Relaxed structures from a DFT study of these cases:
- a 2-atom Ir cluster on bare α-MoO3(010)
- a single Ir adatom on bare α-MoO3(010)
- a 3-atom Ir cluster on bare α-MoO3(010)
- a 4-atom Ir cluster on bare α-MoO3(010)
- a 5-atom Ir cluster on bare α-MoO3(010)
- a 6-atom Ir cluster on bare α-MoO3(010)

They can include metastable forms and reference structures, such as a clean host or a free molecule. Learned potentials proposed many of the starting structures, and made any amorphous part.

A slab (Ir6Mo18O54, net moment 2 μB), relaxed in r2SCAN+rVV10 with the first 27 atoms held:
78
Lattice="11.0355 0 0 0 11.7096 0 0 0 24.7" pbc="T T F"
O 2.754 3.767 2
O 6.432 3.767 2
O 10.111 3.767 2
O 2.754 7.671 2
O 6.432 7.671 2
O 10.111 7.671 2
O 2.754 11.574 2
O 6.432 11.574 2
O 10.111 11.574 2
Mo 2.754 3.602 3.657
Mo 6.432 3.602 3.657
Mo 10.111 3.602 3.657
Mo 2.754 7.505 3.657
Mo 6.432 7.505 3.657
Mo 10.111 7.505 3.657
Mo 2.754 11.408 3.657
Mo 6.432 11.408 3.657
Mo 10.111 11.408 3.657
O 2.754 1.868 3.876
O 6.432 1.868 3.876
O 10.111 1.868 3.876
O 2.754 5.771 3.876
O 6.432 5.771 3.876
O 10.111 5.771 3.876
O 2.754 9.674 3.876
O 6.432 9.674 3.876
O 10.111 9.674 3.876
O 0.912 3.864 4.226
O 4.593 3.862 4.216
O 8.274 3.863 4.225
O 4.593 7.76 4.171
O 4.593 11.653 4.165
O 0.899 7.787 4.291
O 8.287 7.787 4.291
O 0.893 11.663 4.317
O 8.293 11.662 4.317
O 2.742 3.899 6.045
O 6.444 3.898 6.044
O 10.111 3.919 6.023
O 2.785 7.775 5.993
O 6.402 7.776 5.992
O 2.781 11.686 6.002
O 6.405 11.685 6.002
O 10.111 7.794 6.113
O 10.111 11.651 6.197
O 0.925 5.931 6.349
O 8.262 5.931 6.35
Mo 0.938 0.3 6.443
Mo 8.248 0.3 6.442
O 0.9 2.02 6.358
O 4.593 2.003 6.358
O 8.287 2.019 6.358
O 4.592 5.89 6.373
O 4.593 9.81 6.368
Mo 0.942 8.055 6.462
Mo 8.244 8.055 6.462
O 0.962 9.793 6.45
O 8.225 9.793 6.45
Mo 4.593 0.248 6.585
Mo 4.592 4.142 6.581
Mo 0.914 4.193 6.554
Mo 8.27 4.193 6.554
Mo 4.593 8.057 6.576
O 0.89 4.015 8.22
O 4.593 3.987 8.244
O 8.294 4.013 8.219
O 0.954 7.785 8.248
O 8.232 7.783 8.248
O 4.593 7.904 8.243
O 4.593 0.1 8.251
O 0.975 0.15 8.257
O 8.211 0.15 8.256
Ir 0.307 8.618 9.836
Ir 8.879 8.618 9.835
Ir 0.304 10.943 9.754
Ir 8.881 10.943 9.753
Ir 10.11 11.008 11.836
Ir 10.11 8.677 11.925

A slab (Ir6Mo18O54), relaxed in r2SCAN+rVV10 with the first 27 atoms held:
78
Lattice="11.0355 0 0 0 11.7096 0 0 0 24.7" pbc="T T F"
O 2.754 3.767 2
O 6.432 3.767 2
O 10.111 3.767 2
O 2.754 7.671 2
O 6.432 7.671 2
O 10.111 7.671 2
O 2.754 11.574 2
O 6.432 11.574 2
O 10.111 11.574 2
Mo 2.754 3.602 3.657
Mo 6.432 3.602 3.657
Mo 10.111 3.602 3.657
Mo 2.754 7.505 3.657
Mo 6.432 7.505 3.657
Mo 10.111 7.505 3.657
Mo 2.754 11.408 3.657
Mo 6.432 11.408 3.657
Mo 10.111 11.408 3.657
O 2.754 1.868 3.876
O 6.432 1.868 3.876
O 10.111 1.868 3.876
O 2.754 5.771 3.876
O 6.432 5.771 3.876
O 10.111 5.771 3.876
O 2.754 9.674 3.876
O 6.432 9.674 3.876
O 10.111 9.674 3.876
O 0.924 0.013 4.184
O 4.585 3.867 4.208
O 8.271 3.863 4.203
O 0.901 7.774 4.183
O 4.607 7.756 4.156
O 8.241 11.677 4.197
O 4.601 0.038 4.286
O 0.913 3.917 4.272
O 8.292 7.766 4.276
O 10.091 0.013 5.797
O 2.775 7.752 5.892
O 2.73 11.706 5.932
O 2.748 3.898 6.021
O 10.104 3.97 6.013
O 6.444 7.765 5.986
O 4.687 9.749 5.976
O 6.395 3.826 6.092
O 0.874 9.821 6.073
O 6.42 0 6.161
O 10.177 7.763 6.188
O 0.777 1.974 6.347
O 8.329 1.909 6.433
O 8.255 5.832 6.441
O 4.592 5.904 6.425
O 8.288 9.766 6.36
Mo 4.562 0.091 6.522
Mo 0.893 4.202 6.476
Mo 8.29 7.602 6.508
Mo 4.572 8.066 6.462
Mo 0.86 11.689 6.493
Mo 8.261 3.695 6.621
Mo 4.579 4.148 6.638
O 0.954 5.941 6.588
Mo 8.36 11.523 6.6
O 4.523 1.836 6.732
Mo 1.023 8.098 6.675
O 4.126 11.027 8.088
O 0.881 3.773 8.191
O 4.722 8.131 8.231
Ir 0.951 1.716 8.267
O 8.308 3.864 8.277
O 4.525 4.023 8.298
O 8.213 7.89 8.275
Ir 3.019 9.271 8.384
O 8.201 11.633 8.398
O 1.83 7.628 8.467
Ir 10.171 11.347 8.585
Ir 0.533 9.074 8.935
Ir 1.606 11.241 9.062
Ir 9.26 9.113 9.317
O 1.622 1.238 9.975

A slab (Ir6Mo18O54), relaxed in PBEsol with the first 27 atoms held:
78
Lattice="11.0355 0 0 0 11.7096 0 0 0 24.7" pbc="T T F"
O 2.754 3.767 2
O 6.432 3.767 2
O 10.111 3.767 2
O 2.754 7.671 2
O 6.432 7.671 2
O 10.111 7.671 2
O 2.754 11.574 2
O 6.432 11.574 2
O 10.111 11.574 2
Mo 2.754 3.602 3.657
Mo 6.432 3.602 3.657
Mo 10.111 3.602 3.657
Mo 2.754 7.505 3.657
Mo 6.432 7.505 3.657
Mo 10.111 7.505 3.657
Mo 2.754 11.408 3.657
Mo 6.432 11.408 3.657
Mo 10.111 11.408 3.657
O 2.754 1.868 3.876
O 6.432 1.868 3.876
O 10.111 1.868 3.876
O 2.754 5.771 3.876
O 6.432 5.771 3.876
O 10.111 5.771 3.876
O 2.754 9.674 3.876
O 6.432 9.674 3.876
O 10.111 9.674 3.876
O 4.607 7.802 4.145
O 4.614 0.018 4.219
O 0.915 3.88 4.186
O 4.594 3.897 4.215
O 8.265 3.888 4.186
O 0.9 7.788 4.216
O 0.897 11.692 4.151
O 8.271 0.002 4.282
O 8.273 7.814 4.257
O 2.713 0.02 5.783
O 2.825 7.738 5.838
O 6.445 0.006 6.022
O 2.768 3.904 6.026
O 6.415 3.907 6.027
O 10.096 3.857 6
O 6.38 7.816 6.015
O 10.092 7.783 6.067
O 10.158 11.699 6.056
O 0.948 9.764 6.217
O 4.593 9.874 6.164
O 0.933 1.939 6.33
O 0.873 5.865 6.298
O 8.265 5.915 6.303
Mo 8.267 0.273 6.449
O 4.572 1.953 6.422
O 8.255 2.018 6.366
O 8.205 9.817 6.352
Mo 4.518 0.216 6.479
Mo 0.904 4.116 6.539
Mo 8.268 4.18 6.537
O 4.593 5.965 6.532
Mo 4.554 8.149 6.531
Mo 0.986 0.187 6.633
Mo 4.587 4.208 6.581
Mo 1.024 7.985 6.567
Mo 8.294 8.072 6.559
O 8.42 0.099 8.242
O 4.575 3.91 8.229
O 0.891 3.98 8.207
O 8.297 4.032 8.207
O 1.92 7.121 8.198
O 7.657 7.521 8.261
O 4.537 8.297 8.313
O 4.845 11.618 8.315
O 1.218 0.753 8.546
Ir 2.628 8.971 8.45
Ir 2.967 11.545 8.489
Ir 0.28 8.14 8.881
Ir 0.667 10.562 8.883
Ir 9.026 8.582 8.998
Ir 9.404 10.852 9.501

A slab (Ir6Mo18O54), relaxed in rev-vdW-DF2 with the first 27 atoms held:
78
Lattice="11.0355 0 0 0 11.7096 0 0 0 24.7" pbc="T T F"
O 2.754 3.767 2
O 6.432 3.767 2
O 10.111 3.767 2
O 2.754 7.671 2
O 6.432 7.671 2
O 10.111 7.671 2
O 2.754 11.574 2
O 6.432 11.574 2
O 10.111 11.574 2
Mo 2.754 3.602 3.657
Mo 6.432 3.602 3.657
Mo 10.111 3.602 3.657
Mo 2.754 7.505 3.657
Mo 6.432 7.505 3.657
Mo 10.111 7.505 3.657
Mo 2.754 11.408 3.657
Mo 6.432 11.408 3.657
Mo 10.111 11.408 3.657
O 2.754 1.868 3.876
O 6.432 1.868 3.876
O 10.111 1.868 3.876
O 2.754 5.771 3.876
O 6.432 5.771 3.876
O 10.111 5.771 3.876
O 2.754 9.674 3.876
O 6.432 9.674 3.876
O 10.111 9.674 3.876
O 4.613 0.021 4.231
O 0.915 3.885 4.205
O 4.594 3.902 4.23
O 8.266 3.891 4.203
O 0.9 7.792 4.225
O 4.607 7.806 4.16
O 0.892 11.702 4.151
O 8.274 0.007 4.307
O 8.275 7.82 4.27
O 2.704 11.707 5.829
O 2.827 7.733 5.878
O 10.097 3.848 6.047
O 6.379 7.807 6.043
O 2.766 3.906 6.067
O 6.414 3.894 6.063
O 10.093 7.779 6.127
O 6.439 11.707 6.063
O 4.585 9.87 6.195
O 10.165 11.687 6.154
O 0.867 5.873 6.322
O 8.27 5.911 6.318
O 0.94 9.761 6.263
O 0.944 1.948 6.381
O 4.564 1.954 6.449
O 8.261 2.017 6.417
O 8.195 9.813 6.412
Mo 4.511 0.209 6.535
Mo 8.258 0.265 6.515
Mo 0.904 4.123 6.598
Mo 4.587 4.194 6.64
Mo 8.267 4.175 6.594
O 4.595 5.958 6.579
Mo 1.03 7.988 6.635
Mo 4.562 8.141 6.58
Mo 8.294 8.06 6.615
Mo 0.986 0.196 6.712
O 8.376 0.105 8.319
O 4.575 3.906 8.298
O 0.892 4.016 8.277
O 8.288 4.065 8.275
O 1.937 7.104 8.26
O 7.642 7.491 8.313
O 4.562 8.285 8.365
O 4.866 11.608 8.368
Ir 2.633 8.973 8.546
O 1.194 0.774 8.628
Ir 2.969 11.569 8.581
Ir 0.273 8.12 8.967
Ir 0.657 10.566 8.99
Ir 9.01 8.564 9.08
Ir 9.372 10.855 9.598

A slab (Ir6Mo18O54), relaxed in PBEsol with the first 27 atoms held:
78
Lattice="11.0355 0 0 0 11.7096 0 0 0 24.7" pbc="T T F"
O 2.754 3.767 2
O 6.432 3.767 2
O 10.111 3.767 2
O 2.754 7.671 2
O 6.432 7.671 2
O 10.111 7.671 2
O 2.754 11.574 2
O 6.432 11.574 2
O 10.111 11.574 2
Mo 2.754 3.602 3.657
Mo 6.432 3.602 3.657
Mo 10.111 3.602 3.657
Mo 2.754 7.505 3.657
Mo 6.432 7.505 3.657
Mo 10.111 7.505 3.657
Mo 2.754 11.408 3.657
Mo 6.432 11.408 3.657
Mo 10.111 11.408 3.657
O 2.754 1.868 3.876
O 6.432 1.868 3.876
O 10.111 1.868 3.876
O 2.754 5.771 3.876
O 6.432 5.771 3.876
O 10.111 5.771 3.876
O 2.754 9.674 3.876
O 6.432 9.674 3.876
O 10.111 9.674 3.876
O 4.593 11.651 4.147
O 0.91 3.866 4.216
O 4.593 3.86 4.201
O 8.276 3.866 4.216
O 4.593 7.759 4.152
O 0.896 7.789 4.282
O 8.29 7.789 4.281
O 0.891 11.667 4.306
O 8.296 11.667 4.306
O 2.742 3.897 6.032
O 6.444 3.898 6.031
O 10.111 3.923 6.013
O 2.787 7.768 5.979
O 6.399 7.768 5.979
O 2.784 11.679 5.99
O 6.402 11.679 5.989
O 10.111 7.776 6.113
O 10.111 11.647 6.197
Mo 0.938 0.274 6.436
Mo 8.248 0.274 6.436
O 0.901 2.006 6.362
O 4.593 1.997 6.359
O 8.285 2.006 6.362
O 0.927 5.927 6.377
O 4.595 5.882 6.373
O 8.258 5.927 6.377
Mo 8.244 8.037 6.45
O 0.96 9.785 6.43
O 4.593 9.801 6.371
O 8.226 9.785 6.429
Mo 0.916 4.172 6.549
Mo 8.269 4.172 6.549
Mo 0.942 8.037 6.45
Mo 4.593 0.232 6.576
Mo 4.593 4.123 6.571
Mo 4.593 8.037 6.568
O 4.593 0.093 8.246
O 0.895 3.98 8.216
O 4.593 3.969 8.239
O 8.29 3.981 8.216
O 4.593 7.881 8.237
O 0.972 0.126 8.256
O 8.214 0.126 8.256
O 0.95 7.806 8.255
O 8.236 7.806 8.255
Ir 0.297 8.632 9.816
Ir 8.889 8.632 9.816
Ir 0.299 10.956 9.759
Ir 8.887 10.956 9.759
Ir 10.111 11.003 11.847
Ir 10.111 8.679 11.914

A slab (Ir6Mo18O54), relaxed in rev-vdW-DF2 with the first 27 atoms held:
78
Lattice="11.0355 0 0 0 11.7096 0 0 0 24.7" pbc="T T F"
O 2.754 3.767 2
O 6.432 3.767 2
O 10.111 3.767 2
O 2.754 7.671 2
O 6.432 7.671 2
O 10.111 7.671 2
O 2.754 11.574 2
O 6.432 11.574 2
O 10.111 11.574 2
Mo 2.754 3.602 3.657
Mo 6.432 3.602 3.657
Mo 10.111 3.602 3.657
Mo 2.754 7.505 3.657
Mo 6.432 7.505 3.657
Mo 10.111 7.505 3.657
Mo 2.754 11.408 3.657
Mo 6.432 11.408 3.657
Mo 10.111 11.408 3.657
O 2.754 1.868 3.876
O 6.432 1.868 3.876
O 10.111 1.868 3.876
O 2.754 5.771 3.876
O 6.432 5.771 3.876
O 10.111 5.771 3.876
O 2.754 9.674 3.876
O 6.432 9.674 3.876
O 10.111 9.674 3.876
O 0.911 3.875 4.228
O 4.593 3.869 4.216
O 8.275 3.875 4.227
O 4.593 7.769 4.161
O 4.593 11.66 4.156
O 0.896 7.797 4.299
O 8.29 7.797 4.299
O 0.89 11.673 4.325
O 8.296 11.673 4.325
O 2.789 7.762 6.012
O 6.397 7.76 6.012
O 2.787 11.671 6.022
O 6.399 11.671 6.022
O 2.743 3.884 6.076
O 6.443 3.887 6.075
O 10.111 3.914 6.055
O 10.111 7.771 6.151
O 10.111 11.633 6.242
O 0.902 2.005 6.401
O 4.593 1.992 6.405
O 8.285 2.005 6.4
O 0.925 5.918 6.407
O 4.596 5.877 6.418
O 8.259 5.918 6.407
O 4.592 9.796 6.417
Mo 0.941 0.263 6.491
Mo 8.245 0.263 6.491
Mo 0.944 8.026 6.506
Mo 8.241 8.026 6.506
O 0.966 9.784 6.483
O 8.221 9.784 6.483
Mo 4.593 0.218 6.641
Mo 4.593 4.109 6.637
Mo 0.916 4.159 6.612
Mo 8.27 4.159 6.612
Mo 4.593 8.023 6.631
O 0.985 0.133 8.318
O 4.593 0.085 8.32
O 8.201 0.134 8.318
O 0.891 3.992 8.29
O 4.593 3.976 8.314
O 8.294 3.992 8.29
O 0.96 7.794 8.314
O 8.226 7.794 8.314
O 4.593 7.882 8.31
Ir 0.309 10.96 9.841
Ir 8.876 10.961 9.841
Ir 0.307 8.615 9.904
Ir 8.879 8.615 9.903
Ir 10.111 11.007 11.944
Ir 10.11 8.669 12.016
